Relaxed structures: amorphous SiO2/HfO2 with an oxide layer of 50% Li and 50% Te

Each slab has the added oxide between SiO2 below and HfO2 above. Learned potentials melted, quenched and relaxed it. DFT then relaxed only its middle, for up to 12 steps.

A slab (Hf24Li4O106Si24Te4), relaxed in r2SCAN:
162
Lattice="10.5 0 0 0 10.5 0 0 0 29" pbc="T T F"
O 0.076 7.246 5.302
O 2.615 6.814 5.478
O 7.717 6.801 5.832
O 3.907 4.44 5.883
O 1.752 9.341 5.944
O 5.443 2.107 5.969
O 6.523 4.466 6.02
O 3.986 0.092 6.128
O 5.176 6.732 6.12
Si 1.427 7.761 6.054
Si 9.23 7.217 6.231
Si 3.738 6.014 6.311
O 6.92 10.473 6.314
Si 5.208 3.607 6.446
O 9.103 8.836 6.417
Si 5.449 0.635 6.648
Si 6.545 5.991 6.587
Si 2.524 10.424 6.876
O 1.488 1.186 7.102
Si 8.323 10.082 7.085
O 9.348 0.839 7.287
O 10.342 3.313 7.316
O 9.539 5.99 7.276
O 1.266 7.563 7.67
Si 0.108 1.765 7.796
O 3.376 6.123 7.896
O 5.057 3.62 8.062
Si 10.142 4.735 8.096
O 6.45 5.825 8.238
O 5.37 0.556 8.268
O 2.964 9.984 8.395
O 7.96 9.428 8.511
O 1.083 5.178 8.707
Si 2.001 6.512 8.667
Si 5.653 4.68 9.125
Si 4.172 0.146 9.273
O 0.019 1.726 9.412
O 9.27 4.666 9.464
O 3.727 1.57 9.859
O 4.421 5.246 10.034
Si 7.773 9.378 10.098
O 2.138 7.088 10.172
O 6.597 4.008 10.281
O 4.473 9.548 10.405
O 6.783 8.171 10.646
O 6.828 0.045 10.768
O 9.216 9.358 10.834
Si 0.252 2.124 10.963
O 1.732 2.739 11.022
Si 9.571 4.849 11.045
Si 3.186 2.107 11.256
Si 5.797 9.33 11.334
O 0.273 5.83 11.51
O 9.806 3.306 11.563
Si 4.229 4.849 11.585
Si 1.744 6.5 11.638
O 4.171 3.246 11.833
O 8.242 5.315 11.83
O 0.028 0.826 11.896
Si 6.899 4.373 11.863
O 2.843 5.418 12.114
O 3.137 0.886 12.297
Si 9.615 10.024 12.255
O 5.582 5.267 12.399
O 1.961 7.619 12.803
O 7.073 3.218 12.936
O 5.492 9.303 12.883
O 8.275 10.412 13.116
O 10.396 9.005 13.182
Li 4.871 0.49 13.294
Li 8.852 3.363 13.508
O 1.323 2.693 13.834
Te 2.179 1.06 14.102
Li 5.626 3.575 14.056
Te 1.24 8.301 14.414
O 3.999 1.717 14.511
O 9.451 1.801 14.6
O 7.727 7.269 14.804
Te 8.037 0.624 14.865
O 0.198 6.842 14.882
Te 5.856 7.659 14.975
O 9.363 4.434 15.133
O 3.151 7.758 15.441
Hf 0.233 3.027 15.739
O 5.848 9.407 15.77
O 5.156 4.017 15.864
Hf 9.072 6.253 15.868
O 8.952 9.886 15.918
O 1.872 1.531 16.007
Hf 3.557 2.831 16.184
O 1.965 4.136 16.173
O 5.942 6.813 16.669
Si 3.024 7.608 17.047
O 10.151 1.945 17.299
O 4.177 1.292 17.426
O 1.462 7.459 17.468
O 9.167 7.576 17.542
O 7.204 0.778 17.557
O 10.341 4.888 17.556
Hf 5.44 5.022 17.637
O 7.77 5.288 17.635
O 3.597 6.156 17.605
Hf 5.369 10.102 17.651
O 3.881 8.726 17.893
Hf 8.735 9.78 18.007
O 3.728 3.804 18.105
Hf 1.921 4.908 18.114
O 6.8 8.91 18.44
Si 9.04 4.692 18.517
O 0.237 9.767 18.478
O 6.04 3.428 18.779
O 1.652 3.096 19.047
Hf 0.344 1.46 19.066
Hf 7.473 7.173 19.107
Hf 0.218 7.77 19.125
Hf 7.229 1.991 19.196
Hf 3.637 2.064 19.249
O 8.874 3.273 19.197
Li 4.048 7.231 19.431
O 5.713 6.156 19.479
O 2.195 0.718 19.641
O 8.936 0.718 19.608
O 5.425 0.775 19.608
O 9.154 5.892 19.64
O 1.736 6.143 19.663
O 8.927 8.503 19.747
O 7.273 1.946 21.299
O 0.277 1.951 21.302
O 3.767 1.951 21.301
O 0.28 7.198 21.282
O 3.763 7.199 21.284
O 7.273 7.193 21.28
O 0.275 4.669 21.494
O 3.775 4.67 21.494
O 7.274 4.664 21.485
O 0.278 9.923 21.484
O 3.773 9.924 21.484
O 7.275 9.919 21.478
Hf 2.025 0.542 21.782
Hf 5.525 0.537 21.777
Hf 9.026 0.536 21.777
Hf 2.025 5.786 21.773
Hf 5.525 5.781 21.768
Hf 9.025 5.78 21.768
Hf 0.275 3.199 22.889
Hf 3.775 3.2 22.888
Hf 7.275 3.197 22.885
Hf 0.277 8.446 22.869
Hf 3.773 8.448 22.87
Hf 7.275 8.445 22.864
O 9.026 7.149 23.236
O 2.023 7.154 23.248
O 5.523 7.152 23.235
O 2.024 1.904 23.264
O 5.525 1.901 23.254
O 9.025 1.899 23.257
O 2.025 4.349 23.307
O 5.528 4.346 23.307
O 9.021 4.344 23.306
O 2.025 9.596 23.301
O 5.527 9.592 23.296
O 9.024 9.59 23.294

A slab (Hf24Li4O106Si24Te4), relaxed in r2SCAN:
162
Lattice="10.5 0 0 0 10.5 0 0 0 29" pbc="T T F"
O 1.272 0.677 5.541
O 3.287 2.171 5.508
O 3.533 9.895 5.452
O 3.229 7.18 5.801
O 9.991 2.781 5.895
O 2.45 4.68 6.018
Si 2.821 0.724 6.055
O 9.232 0.253 6.244
O 5.011 3.895 6.195
Si 0.002 1.269 6.302
O 7.404 2.807 6.351
Si 3.462 3.5 6.414
Si 3.416 8.642 6.482
Si 2.376 6.126 6.713
Si 8.826 3.444 6.822
O 8.62 5.064 6.921
O 0.836 6.633 6.875
Si 6.089 3.212 7.199
O 1.993 8.897 7.278
O 4.726 8.61 7.415
O 7.237 9.408 7.369
Si 8.752 9.887 7.543
O 6.768 6.92 7.615
O 3.221 0.674 7.661
O 9.786 8.64 7.716
Si 0.744 7.982 7.805
O 0.48 1.343 7.861
O 5.498 1.942 8.021
O 3.233 3.182 8.014
Si 7.53 5.58 8.037
Si 6.188 8.374 8.033
O 6.457 4.384 8.25
O 3.021 6.167 8.227
O 9.069 2.975 8.364
Si 3.953 1.817 8.563
O 8.807 0.345 8.863
Si 9.789 1.639 8.921
O 1.075 7.485 9.33
O 8.263 5.729 9.46
Si 2.59 6.94 9.612
O 6.005 8.594 9.665
O 3.415 8.324 9.822
O 3.876 1.665 10.125
O 0.003 1.905 10.318
Si 4.72 8.672 10.701
O 2.888 6.039 10.938
Si 8.677 5.582 11.012
O 9.558 6.911 11.245
O 9.653 4.279 11.285
O 4.567 10.091 11.451
Si 4.489 1.225 11.567
Si 10.065 2.76 11.623
O 9.512 9.702 11.63
O 6.004 1.688 11.848
Te 7.611 0.414 11.905
O 4.745 7.611 11.921
O 7.377 5.444 11.96
O 8.715 1.966 12.125
Li 0.803 10.128 12.12
Si 9.67 8.198 12.22
Si 3.764 6.357 12.309
O 3.379 1.801 12.588
O 0.823 2.62 12.618
O 0.769 8.241 12.724
O 4.817 5.221 12.769
Si 6.392 5.256 13.273
O 8.611 7.936 13.36
Si 2.049 1.954 13.505
O 2.688 6.639 13.505
O 7.511 0.166 13.706
O 1.596 0.374 13.75
O 6.702 3.83 13.983
Si 1.348 7.414 14.033
O 6.688 6.401 14.366
Te 8.587 3.312 14.656
O 0.14 6.623 14.707
O 2.167 2.708 14.889
O 10.048 9.756 14.927
Hf 8.403 7.105 15.108
O 1.904 8.587 15.112
Si 1.099 10.051 15.092
O 4.604 1.095 15.163
Li 5.612 2.744 15.457
Hf 8.461 0.26 15.61
O 9.979 1.948 15.645
O 7.49 2.106 15.628
O 8.731 4.947 15.59
Te 4.982 9.933 15.745
O 7.624 8.838 15.755
Li 10.421 5.593 16.243
O 1.482 0.18 16.522
Hf 1.305 2.343 16.715
O 6.262 10.423 17.081
O 5.552 3.751 17.188
O 0.423 4.094 17.248
O 8.828 7.209 17.322
O 3.812 9.862 17.298
O 0.909 6.895 17.522
O 2.888 3.418 17.628
O 3.368 6.884 17.625
O 6.081 7.2 17.558
O 8.763 10.455 17.584
Te 6.998 4.924 17.709
Hf 2.189 8.567 17.754
Hf 7.393 8.685 17.885
O 8.159 3.414 17.954
Hf 2.052 5.252 18.107
Li 7.439 1.716 18.214
O 0.509 1.799 18.573
O 0.649 8.985 18.939
Hf 4.508 3.308 18.998
Hf 9.948 7.004 19.047
Hf 4.747 0.1 19.137
O 5.816 1.741 19.066
Hf 9.804 3.549 19.093
Hf 4.798 7.054 19.084
Hf 9.973 0.16 19.158
O 5.886 5.129 19.281
O 5.898 8.91 19.346
O 0.65 5.237 19.506
O 8.647 5.384 19.478
O 3.292 8.686 19.494
O 3.364 1.616 19.57
O 3.422 5.2 19.578
O 8.652 8.675 19.555
O 8.74 1.723 19.685
O 4.535 3.485 21.211
O 9.788 3.48 21.227
O 4.536 6.987 21.207
O 9.787 6.982 21.228
O 4.534 10.488 21.211
O 9.786 10.478 21.225
O 2.01 3.485 21.409
O 7.261 3.488 21.416
O 2.007 6.985 21.405
O 7.263 6.99 21.416
O 2.007 10.482 21.406
O 7.259 10.491 21.418
Hf 3.127 1.735 21.692
Hf 8.378 1.738 21.712
Hf 3.126 5.237 21.692
Hf 8.378 5.238 21.712
Hf 3.126 8.735 21.69
Hf 8.377 8.741 21.71
Hf 0.547 3.482 22.807
Hf 5.788 3.489 22.799
Hf 0.546 6.983 22.806
Hf 5.788 6.99 22.796
Hf 0.545 10.481 22.805
Hf 5.786 10.49 22.799
O 1.697 1.731 23.224
O 4.496 1.741 23.168
O 6.938 1.741 23.234
O 9.755 1.732 23.18
O 1.693 5.236 23.224
O 4.495 5.242 23.166
O 6.935 5.24 23.229
O 9.75 5.23 23.185
O 1.694 8.73 23.224
O 4.495 8.739 23.164
O 6.935 8.741 23.23
O 9.751 8.738 23.184

A slab (Hf24Li4O106Si24Te4), relaxed in r2SCAN:
162
Lattice="10.5 0 0 0 10.5 0 0 0 29" pbc="T T F"
O 6.418 1.572 5.356
O 6.151 4.342 5.381
O 4.098 6.416 5.357
O 1.29 6.825 5.401
O 8.534 3.008 5.529
O 9.166 7.465 5.501
O 7.341 9.453 5.662
O 0.769 2.7 5.928
Si 6.956 3.012 5.925
O 6.619 6.899 5.933
O 4.811 10.078 5.921
O 10.021 4.987 5.99
Si 5.498 5.743 5.989
Si 6.309 0.128 6.115
Si 10.364 6.546 6.131
Si 2.75 7.057 6.096
Si 7.791 7.989 6.215
Si 9.867 3.431 6.336
O 2.774 8.665 6.327
O 2.642 0.963 6.386
Si 3.431 10.082 6.749
Si 2.055 2.389 6.884
O 3.116 3.634 6.904
O 5.06 5.32 7.495
O 2.64 6.227 7.489
O 6.863 2.955 7.558
O 6.517 0.387 7.7
O 10.346 6.828 7.742
Si 3.524 4.917 7.848
O 8.091 8.083 7.823
O 9.66 3.035 7.911
O 10.085 0.442 8.394
O 1.585 2.335 8.442
O 3.594 10.123 8.356
Li 8.555 10.102 8.51
Si 6.589 1.735 8.585
Si 9.029 7.041 8.662
Si 0.011 1.904 8.758
O 8.13 5.674 8.836
O 5.211 2.084 9.33
O 3.391 4.639 9.411
O 7.691 1.388 9.709
Si 3.249 9.869 9.942
O 5.978 4.625 10.12
O 9.494 7.666 10.083
Si 7.26 5.581 10.223
O 10.313 2.374 10.303
O 1.713 10.036 10.425
O 6.766 7.13 10.462
O 3.739 8.382 10.475
Si 4.433 4.621 10.628
O 3.991 0.487 10.845
Si 4.803 1.851 10.891
O 7.128 9.766 11.032
Si 7.426 0.858 11.236
O 4.141 3.231 11.426
O 8.156 5.028 11.45
O 4.231 5.943 11.511
Si 6.894 8.269 11.62
Si 9.702 7.721 11.699
O 6.114 1.59 11.807
Si 10.082 2.087 11.84
Si 4.098 7.521 11.813
Si 1.315 10.11 12.023
O 8.685 1.277 12.113
O 0.218 8.877 12.134
O 10.252 6.285 12.298
O 0.692 1.062 12.42
O 8.258 7.942 12.425
O 5.495 8.138 12.434
O 10.089 3.545 12.57
Si 9.264 4.957 12.645
O 3.019 7.462 13.044
O 2.602 9.957 12.974
Li 0.749 7.043 13.807
O 8.685 5.101 14.117
Te 3.031 8.707 14.554
O 1.159 8.704 14.693
O 0.487 5.94 15.286
O 9.136 9.892 15.466
Li 0.488 1.932 15.647
O 9.008 2.538 15.726
O 3.071 7.054 15.657
Te 2.166 5.212 15.784
Hf 9.354 4.482 15.954
O 0.854 3.68 16.264
Te 5.781 5.658 16.305
Te 0.039 9.076 16.435
O 0.856 0.295 16.524
O 6.59 0.409 16.496
O 6.258 7.434 16.503
Hf 8.423 0.894 16.731
O 7.403 4.832 16.664
O 2.314 5.309 17.673
O 9.832 5.135 17.909
O 9.46 9.886 18.024
O 5.172 5.691 18.128
O 4.806 2.259 18.225
O 4.53 9.264 18.233
Hf 5.741 0.53 18.342
O 2.083 2.147 18.297
O 10.017 2.204 18.27
O 1.608 9.218 18.421
Hf 0.947 3.817 18.459
O 7.552 1.456 18.624
Hf 5.993 7.838 18.574
Hf 0.886 0.547 18.713
Li 6 3.788 18.915
O 7.839 7.168 19.036
O 6.967 9.477 19.255
O 7.693 4.092 19.7
Hf 8.962 5.654 19.698
Hf 3.549 2.25 19.806
Hf 3.569 5.641 19.763
Hf 8.85 9.019 19.803
Hf 3.131 9.076 19.764
Hf 8.759 2.42 19.851
O 2.323 4.065 19.921
O 2.455 7.223 19.94
O 2.302 0.459 20.154
O 10.224 3.945 20.229
O 4.988 7.359 20.208
O 9.906 0.397 20.269
O 4.884 0.583 20.256
O 4.805 3.948 20.317
O 10.004 7.432 20.272
O 3.673 2.188 21.906
O 8.923 2.187 21.909
O 3.673 5.69 21.906
O 8.923 5.688 21.909
O 3.674 9.187 21.906
O 8.924 9.186 21.908
O 0.951 2.185 22.108
O 6.202 2.187 22.104
O 0.951 5.684 22.107
O 6.202 5.686 22.103
O 0.952 9.185 22.105
O 6.201 9.187 22.103
Hf 5.091 0.438 22.39
Hf 10.341 0.433 22.393
Hf 5.09 3.937 22.389
Hf 10.339 3.934 22.394
Hf 5.089 7.436 22.389
Hf 10.339 7.434 22.394
Hf 2.427 2.184 23.493
Hf 7.676 2.185 23.494
Hf 2.427 5.683 23.494
Hf 7.676 5.686 23.494
Hf 2.428 9.183 23.492
Hf 7.675 9.186 23.493
O 1.282 0.433 23.919
O 3.724 0.436 23.863
O 6.531 0.437 23.916
O 8.973 0.435 23.866
O 1.281 3.934 23.921
O 3.722 3.936 23.862
O 6.531 3.938 23.917
O 8.972 3.937 23.867
O 1.283 7.434 23.918
O 3.723 7.437 23.865
O 6.531 7.437 23.915
O 8.972 7.437 23.868

A slab (Hf24Li4O106Si24Te4), relaxed in r2SCAN:
162
Lattice="10.5 0 0 0 10.5 0 0 0 29" pbc="T T F"
O 2.559 4.74 5.305
O 4.433 6.752 5.318
O 5.259 4.156 5.374
O 10.474 4.151 5.642
Si 4.066 5.213 5.752
O 2.59 8.597 5.751
O 5.133 9.379 5.814
O 5.955 1.586 5.859
O 10.284 9.016 6.029
O 7.864 3.404 6.052
Si 6.244 3.152 6.239
Si 4.122 8.143 6.158
Si 1.242 4.993 6.256
O 0.971 6.608 6.288
O 7.634 10.082 6.316
Si 6.064 0.06 6.473
Si 1.165 8.214 6.459
Si 9.262 3.897 6.717
Si 8.955 9.348 6.955
O 3.843 5.244 7.351
O 9.126 5.378 7.358
O 8.441 7.936 7.529
O 5.896 3.523 7.785
O 1.379 4.453 7.808
O 4.256 7.725 7.756
O 9.848 2.943 7.931
O 5.434 0.229 7.973
O 1.408 8.662 7.992
O 6.817 6.023 8.132
Si 8.358 6.497 8.209
O 9.446 10.3 8.169
Si 3.867 6.323 8.545
Si 6.134 4.733 8.846
Si 0.545 3.571 8.905
Li 3.729 2.935 9.106
O 2.547 6.611 9.342
Si 1.61 7.934 9.43
O 4.804 5.4 9.531
Si 5.789 0.348 9.553
O 7.383 0.56 9.641
O 1.752 2.698 9.633
Si 8.981 0.295 9.667
O 8.626 6.423 9.758
O 7.021 4.059 9.999
O 10.493 4.612 10.023
O 4.994 1.708 10.077
O 0.353 7.301 10.144
O 9.668 1.684 10.23
O 2.246 9.066 10.316
O 5.301 9.634 10.494
Si 9.953 6.05 10.623
O 9.35 9.686 10.787
Si 1.968 2.325 11.265
O 2.212 0.771 11.397
Si 7.118 4.066 11.641
Si 4.834 2.075 11.711
O 3.422 2.932 11.678
Si 9.666 2.246 11.806
Si 2.178 9.71 11.79
O 0.668 2.841 12.042
O 8.54 3.359 12.009
O 9.526 6.143 12.139
O 5.975 3.064 12.183
O 6.802 5.496 12.243
Si 5.034 9.582 12.158
Si 9.754 9.861 12.392
O 5.035 0.705 12.524
Te 7.728 7.31 12.454
O 3.499 9.162 12.502
O 0.806 9.443 12.56
O 9.456 0.935 12.721
O 6.05 8.62 12.873
O 8.841 8.917 13.284
O 7.796 6.906 14.265
Te 3.545 5.65 14.419
O 2.571 0.728 14.883
O 4.926 4.63 15.036
O 0.216 7.256 14.976
Te 7.603 4.788 15.309
O 2.11 5.019 15.441
O 3.851 7.279 15.374
Hf 9.088 8.251 15.518
O 9.938 9.993 15.528
O 10.301 2.121 15.616
Li 8.758 0.958 15.68
O 9.505 4.821 15.796
Te 4.114 1.195 15.986
Li 6.068 7.354 16.131
Hf 1.023 0.523 16.18
O 7.264 8.884 16.215
Hf 0.618 6.047 16.437
O 4.612 9.88 16.384
O 7.664 3.204 16.479
O 7.113 5.909 16.636
Hf 3.411 8.214 17.092
O 1.918 9.456 17.088
Hf 9.771 3.18 17.193
O 2.81 1.589 17.328
O 9.589 7.39 17.368
O 5.578 1.401 17.517
O 8.144 0.862 17.576
O 2.14 6.709 17.742
Hf 6.582 9.982 17.674
O 5.166 7.491 17.891
O 0.357 1.432 17.96
O 0.394 4.652 18
Hf 6.79 2.797 18.303
O 5.82 4.396 18.821
O 8.674 3.024 18.964
O 7.844 9.414 19.163
O 5.149 9.773 19.2
Hf 9.279 0.541 19.319
Hf 2.015 1.912 19.269
Hf 9.165 7.847 19.27
O 2.398 3.757 19.384
Hf 5.546 6.243 19.394
O 10.345 9.44 19.394
Hf 1.86 5.659 19.505
O 6.674 1.436 19.994
O 7.336 6.868 20.037
Si 5.268 0.546 20.104
O 3.884 1.414 20.108
O 3.635 6.553 20.072
O 0.168 6.663 20.089
O 0.242 1.74 20.247
Li 9.105 4.179 20.375
O 1.937 0.275 21.759
O 5.435 0.275 21.759
O 8.939 0.275 21.759
O 1.935 5.526 21.757
O 5.437 5.526 21.758
O 8.938 5.526 21.756
O 1.936 8.053 21.949
O 1.937 2.8 21.951
O 5.437 2.801 21.953
O 8.934 2.801 21.951
O 5.437 8.052 21.952
O 8.936 8.052 21.951
Hf 0.185 1.686 22.241
Hf 3.686 1.686 22.242
Hf 7.186 1.687 22.242
Hf 0.185 6.936 22.239
Hf 3.686 6.937 22.24
Hf 7.186 6.937 22.24
Hf 1.937 4.272 23.34
Hf 5.437 4.273 23.341
Hf 8.936 4.273 23.34
Hf 1.937 9.522 23.341
Hf 5.437 9.522 23.342
Hf 8.938 9.522 23.342
O 0.187 0.317 23.716
O 3.686 0.316 23.717
O 7.186 0.315 23.716
O 0.185 5.567 23.714
O 3.685 5.566 23.714
O 7.188 5.566 23.714
O 0.186 3.125 23.764
O 3.686 3.125 23.767
O 7.186 3.124 23.769
O 0.187 8.374 23.765
O 3.685 8.374 23.766
O 7.187 8.374 23.768

A slab (Hf24Li4O106Si24Te4), relaxed in r2SCAN:
162
Lattice="10.5 0 0 0 10.5 0 0 0 29" pbc="T T F"
O 8.712 0.802 5.33
O 0.924 1.578 5.445
O 3.571 0.845 5.497
O 3.072 6.178 5.486
O 9.361 3.34 5.572
O 2.744 3.464 5.586
O 6.132 10.405 5.728
O 8.337 8.736 5.771
Si 9.87 1.815 5.91
O 0.664 5.128 5.893
Si 2.43 1.911 6.014
O 8.807 6.131 5.981
O 4.128 8.732 5.956
Si 2.249 4.91 6.134
Si 7.721 10.218 6.074
Si 9.651 4.77 6.316
Si 4.583 10.281 6.255
Si 3.612 7.319 6.542
Si 8.448 7.494 6.812
O 4.711 6.505 7.42
O 9.931 1.533 7.513
O 7.008 7.413 7.506
O 2.51 1.845 7.641
O 2.352 7.602 7.552
O 7.852 10.403 7.686
O 2.392 4.998 7.759
O 4.439 0.126 7.858
O 9.295 4.494 7.888
O 9.434 7.773 8.09
O 7.606 2.42 8.182
O 6.715 4.896 8.27
Si 6.062 6.389 8.281
Si 8.604 1.15 8.367
Si 7.96 3.932 8.641
Si 2.115 6.365 8.591
Si 3.667 1.329 8.66
O 4.771 2.489 9.036
O 0.616 6.121 9.167
Si 9.998 7.252 9.454
O 9.168 0.819 9.834
O 5.846 6.872 9.812
O 2.972 6.539 9.947
O 2.898 0.739 9.966
O 0.258 8.493 10.114
O 8.274 4.091 10.243
O 8.791 6.663 10.318
Si 4.759 3.021 10.618
O 5.096 4.571 10.622
O 0.76 2.106 11.068
O 3.154 3.01 11.113
Li 1.349 4.142 11.146
Si 2.326 1.587 11.234
Si 8.415 5.384 11.238
Si 5.577 6.003 11.161
Si 9.88 1.135 11.281
Si 2.848 6.916 11.529
O 5.732 2.182 11.57
Si 0.668 8.81 11.64
O 2.262 8.417 11.78
O 6.993 5.765 11.936
O 0.166 10.306 11.875
O 4.372 6.672 12.046
O 8.774 1.675 12.25
O 1.691 5.902 12.18
O 9.676 5.21 12.259
Te 6.71 0.751 12.592
O 2.597 0.866 12.612
O 10.384 7.789 12.624
Si 0.242 6.244 12.996
O 4.962 0.003 13.171
Si 3.69 0.714 13.868
O 6.993 1.416 14.236
O 3.939 2.192 14.468
O 0.279 6.071 14.553
Te 1.434 2.732 14.776
O 10.177 3.351 15.012
O 2.921 10.342 15.002
O 2.396 4.311 15.067
O 7.242 8.932 15.118
Te 8.847 10.299 15.492
O 8.196 6.313 15.695
Hf 9.647 4.998 16
O 5.22 5.055 16.111
Li 1.311 7.032 16.117
Hf 4.04 3.534 16.158
Si 7.649 7.755 16.188
O 10.41 0.7 16.408
O 2.054 2.194 16.515
O 7.784 0.881 16.645
O 9.014 8.694 16.689
Hf 2.006 0.014 16.789
O 5.388 2.239 16.926
O 1.202 8.731 17.014
Te 5.893 0.494 17.082
O 0.529 5.677 17.139
O 6.532 7.475 17.32
O 9.347 3.709 17.734
Hf 5.319 5.841 17.933
O 3.619 10.385 18.048
O 3.784 4.157 18.119
O 3.975 7.187 18.368
Hf 10.053 1.836 18.515
Hf 10.371 8.804 18.582
O 9.16 10.422 18.576
O 9.429 7.008 18.665
O 1.167 0.518 18.761
O 6.343 0.663 18.89
Li 5.122 8.724 18.94
Hf 10.414 5.051 18.981
O 0.926 3.195 19.294
O 6.721 5.534 19.324
O 1.607 5.591 19.816
O 1.508 8.636 19.781
Hf 2.788 0.005 19.918
Hf 2.844 3.77 19.885
O 6.764 8.667 19.87
Hf 7.89 7.028 20.004
Hf 2.884 7.144 20.026
Hf 7.84 10.374 20.055
O 9.018 1.8 20.252
Li 7.69 3.94 20.276
O 3.537 1.869 20.354
O 9.139 5.304 20.514
O 4.007 5.362 20.509
O 9.234 8.833 20.509
O 3.967 8.92 20.496
O 2.709 0.108 22.124
O 7.962 0.102 22.122
O 2.71 3.595 22.115
O 7.964 3.614 22.114
O 2.715 7.085 22.12
O 7.968 7.113 22.113
O 5.234 0.105 22.318
O 10.488 0.104 22.329
O 5.239 3.604 22.302
O 10.487 3.607 22.316
O 5.24 7.101 22.304
O 10.495 7.107 22.313
Hf 4.118 1.856 22.604
Hf 9.375 1.857 22.607
Hf 4.119 5.351 22.598
Hf 9.375 5.359 22.6
Hf 4.126 8.85 22.602
Hf 9.375 8.854 22.611
Hf 1.459 0.102 23.712
Hf 6.706 0.106 23.703
Hf 1.459 3.603 23.703
Hf 6.703 3.609 23.695
Hf 1.458 7.098 23.705
Hf 6.708 7.104 23.695
O 0.308 1.857 24.137
O 2.749 1.855 24.081
O 5.556 1.862 24.128
O 7.995 1.863 24.069
O 2.748 5.342 24.075
O 0.305 5.357 24.133
O 5.554 5.355 24.124
O 7.995 5.363 24.065
O 0.31 8.849 24.142
O 2.75 8.846 24.069
O 5.559 8.852 24.126
O 7.998 8.855 24.078

A slab (Hf24Li4O106Si24Te4), relaxed in r2SCAN:
162
Lattice="10.5 0 0 0 10.5 0 0 0 29" pbc="T T F"
O 4.519 5.859 5.324
O 4.384 8.617 5.426
O 6.736 7.377 5.463
O 4.951 3.143 5.659
O 8.844 5.83 5.802
Si 5.155 7.275 5.847
O 5.227 0.574 5.861
O 8.979 3.137 6.001
O 2.621 10.382 6.113
O 0.638 4.596 6.258
Si 4.517 4.554 6.316
Si 4.161 9.939 6.333
Si 8.043 7.101 6.398
O 8.569 0.456 6.507
Si 9.541 4.578 6.517
O 9.036 8.365 6.46
O 1.422 2.11 6.568
Si 5.426 1.963 6.676
Si 8.461 1.982 7.023
O 3.075 4.313 7.009
Si 1.598 0.597 7.149
Si 1.624 3.633 7.123
O 6.899 2.22 7.242
Si 9.264 9.726 7.297
O 0.322 10.137 7.341
O 5.689 4.797 7.422
O 5.017 7.252 7.474
O 7.51 6.721 7.896
O 4.508 1.939 8.03
O 4.37 9.854 7.972
O 9.303 4.631 8.151
Si 6.006 6.187 8.195
O 9.339 2.092 8.404
O 2.257 0.732 8.627
O 1.1 3.578 8.676
Si 3.866 0.668 8.814
O 8.564 9.489 8.764
Si 10.008 3.449 9.036
Li 8.972 5.712 9.715
O 5.825 5.863 9.752
O 9.657 7.384 10.084
Si 9.122 8.863 10.209
O 4.25 0.876 10.338
O 9.543 3.843 10.479
O 3.407 5.247 10.684
O 5.244 3.443 10.918
Si 4.997 5.073 10.91
Li 0.655 6.995 11.099
O 10.265 9.707 11.118
O 7.812 9.026 11.172
Si 4.85 1.948 11.372
O 2.061 2.962 11.382
Si 2.303 4.575 11.713
O 0.974 5.394 11.824
O 6.169 1.135 11.913
Li 9.792 4.531 12.147
O 1.8 0.438 12.198
O 5.566 5.815 12.235
Si 0.758 9.724 12.388
O 1.49 8.229 12.498
Si 2.262 1.929 12.62
O 3.927 1.838 12.733
Si 7.497 8.971 12.726
O 5.956 8.48 12.853
O 3.097 4.485 13.148
Si 5.37 7.018 13.3
O 3.8 7.28 13.495
O 8.44 7.908 13.533
O 7.705 10.417 13.514
O 6.627 2.891 13.727
O 8.725 4.673 13.733
Te 6.205 1.057 13.783
Si 2.254 7.533 13.823
O 0.124 9.965 13.897
O 1.588 2.447 14.002
O 1.574 6.271 14.529
Si 7.834 3.707 14.563
O 6.158 6.594 14.657
Hf 2.081 4.363 14.827
O 2.189 8.745 14.923
O 8.552 2.282 15.08
Te 8.072 7.21 15.285
Si 0.703 9.305 15.291
Te 10.25 1.898 15.805
Li 5.31 5.131 15.75
O 7.077 4.34 15.863
O 10.13 8.241 15.882
O 0.347 3.695 15.988
O 3.592 4.151 16.012
O 7.224 8.69 16.004
O 0.921 10.23 16.614
O 9.531 2.151 17.599
O 5.473 4.982 17.751
O 1.806 5.108 17.817
O 5.359 10.162 17.82
O 8.758 10.151 17.839
O 5.188 2.447 17.863
O 1.91 2.498 17.907
Te 7.08 3.854 17.898
O 8.942 4.835 17.905
O 5.298 7.632 17.866
O 8.756 7.589 17.943
O 1.907 7.995 17.933
Hf 3.598 3.792 18.044
Hf 10.399 8.905 17.98
Hf 7.06 8.982 18.12
Hf 0.238 3.879 18.231
Hf 3.732 8.881 18.169
Hf 5.364 1.131 19.336
O 0.248 10.487 19.348
O 3.39 10.489 19.304
Hf 8.859 1.041 19.365
Hf 5.393 6.328 19.408
Hf 8.873 6.29 19.44
Hf 1.851 6.457 19.357
Hf 1.835 1.255 19.477
O 7.107 5.145 19.538
O 3.627 5.278 19.503
O 7.097 10.441 19.617
O 0.168 5.27 19.726
O 7.186 2.401 19.795
O 7.06 7.71 19.84
O 0.08 7.767 19.785
O 0.085 2.545 19.88
O 3.605 2.51 19.892
O 3.672 7.797 19.853
O 1.872 1.35 21.528
O 5.364 1.347 21.529
O 8.859 1.347 21.53
O 1.869 6.606 21.503
O 5.362 6.601 21.507
O 8.861 6.602 21.504
O 1.869 3.876 21.713
O 5.364 3.874 21.724
O 8.865 3.873 21.719
O 1.871 9.133 21.701
O 5.374 9.131 21.704
O 8.869 9.131 21.702
Hf 0.117 2.761 22.011
Hf 3.616 2.758 22.015
Hf 7.114 2.76 22.017
Hf 0.119 8.016 21.982
Hf 3.62 8.014 21.983
Hf 7.119 8.013 21.986
Hf 1.872 0.092 23.105
Hf 5.371 0.092 23.108
Hf 8.869 0.091 23.107
Hf 1.868 5.354 23.092
Hf 5.364 5.354 23.099
Hf 8.866 5.354 23.094
O 0.118 1.387 23.481
O 3.618 1.386 23.49
O 7.114 1.388 23.491
O 0.118 4.206 23.528
O 3.613 4.204 23.536
O 7.117 4.207 23.534
O 0.116 6.646 23.453
O 3.614 6.646 23.461
O 7.114 6.646 23.462
O 0.121 9.444 23.52
O 3.622 9.442 23.52
O 7.123 9.443 23.525
